Relaxed point defects in InSe4Ga3 (P3m1)

Each is one defect in a periodic cell, named by the atoms that it adds and removes. Nearby atoms may have rearranged, and its site needn't be the most stable one. Unless it was free, the lattice is the bulk crystal's, which may come from another functional.

One Se vacancy (Ga42In14Se55), relaxed in r2SCAN+rVV10:
111
Lattice="-9.5394 -3.3045 0 7.6315 -6.6091 0 0 0 32.6117" pbc="T T T"
In -1.908 -3.305 1.445
In -1.598 -9.712 1.453
In 0.02 -6.979 1.453
In 3.924 -6.63 1.45
In -3.852 -6.505 1.45
In 1.835 -3.388 1.45
In -6.054 -3.137 1.453
Se -1.796 -5.575 2.775
Se 1.884 -5.646 2.78
Se 5.856 -5.459 2.78
Se -5.832 -5.418 2.78
Se -3.931 -2.266 2.775
Se 0.003 -2.072 2.775
Se -1.896 -9.907 5.964
Se -3.818 -6.607 5.959
Se 0 -6.622 5.964
Se 3.819 -6.608 5.959
Se -5.735 -3.298 5.964
Se -1.908 -3.305 5.951
Se 1.907 -3.308 5.959
Ga -1.912 -7.707 7.097
Ga 1.913 -7.708 7.097
Ga -7.632 -4.412 7.097
Ga -3.817 -4.403 7.081
Ga -0.002 -4.409 7.081
Ga 3.816 -4.406 7.09
Ga -1.905 -1.102 7.081
Ga -1.909 -7.71 9.53
Ga 1.91 -7.71 9.53
Ga -7.632 -4.408 9.53
Ga -3.819 -4.402 9.518
Ga -0.001 -4.411 9.518
Ga 3.816 -4.406 9.524
Ga -1.903 -1.1 9.518
Se -1.908 -3.305 10.645
Se -3.818 -6.604 10.653
Se 0 -6.608 10.656
Se 3.822 -6.61 10.653
Se -5.723 -3.305 10.656
Se 1.904 -3.309 10.653
Se -0.001 0 10.656
Se -1.908 -7.711 13.956
Se 1.908 -7.711 13.956
Se -7.631 -4.406 13.956
Se -3.816 -4.406 13.956
Se 0 -4.406 13.956
Se 3.816 -4.406 13.956
Se -1.908 -1.102 13.956
Ga -3.816 -6.609 15.086
Ga 0 -6.609 15.086
Ga 3.816 -6.609 15.086
Ga -5.724 -3.305 15.086
Ga -1.908 -3.305 15.087
Ga 1.908 -3.305 15.086
Ga 0 0 15.086
Ga -3.816 -6.609 17.521
Ga 0 -6.609 17.521
Ga 3.816 -6.609 17.521
Ga -5.724 -3.305 17.521
Ga -1.908 -3.305 17.522
Ga 1.908 -3.305 17.521
Ga 0 0 17.521
Se -1.908 -7.711 18.65
Se 1.908 -7.711 18.65
Se -7.632 -4.406 18.65
Se -3.816 -4.406 18.651
Se 0 -4.406 18.651
Se 3.816 -4.406 18.65
Se -1.908 -1.101 18.651
Se -3.816 -6.609 21.935
Se 0 -6.609 21.939
Se 3.816 -6.609 21.935
Se -5.723 -3.304 21.939
Se -1.908 -3.305 21.935
Se 1.908 -3.305 21.935
Se 0 0 21.939
Ga 0 -8.812 23.07
Ga -5.724 -5.509 23.067
Ga -1.91 -5.506 23.067
Ga 1.909 -5.507 23.067
Ga 5.722 -5.507 23.067
Ga -3.814 -2.202 23.067
Ga 0 -2.205 23.067
Ga 0 -8.812 25.504
Ga -5.723 -5.509 25.502
Ga -1.909 -5.506 25.502
Ga 1.909 -5.507 25.502
Ga 5.722 -5.507 25.502
Ga -3.814 -2.202 25.502
Ga 0 -2.205 25.502
Se -3.816 -6.609 26.634
Se 0 -6.606 26.629
Se 3.816 -6.609 26.634
Se -5.721 -3.306 26.629
Se -1.908 -3.305 26.635
Se 1.908 -3.305 26.634
Se -0.002 -0.002 26.629
Se 0 -8.812 29.779
Se -5.748 -5.504 29.912
Se -1.896 -5.51 29.915
Se 1.917 -5.531 29.912
Se 5.739 -5.488 29.912
Se -3.823 -2.212 29.915
Se -0.004 -2.192 29.915
In -1.856 -9.876 31.267
In 0.006 -6.673 31.267
In -3.827 -6.582 31.286
In 3.845 -6.613 31.286
In -5.782 -3.278 31.267
In -1.908 -3.305 31.285
In 1.89 -3.328 31.286
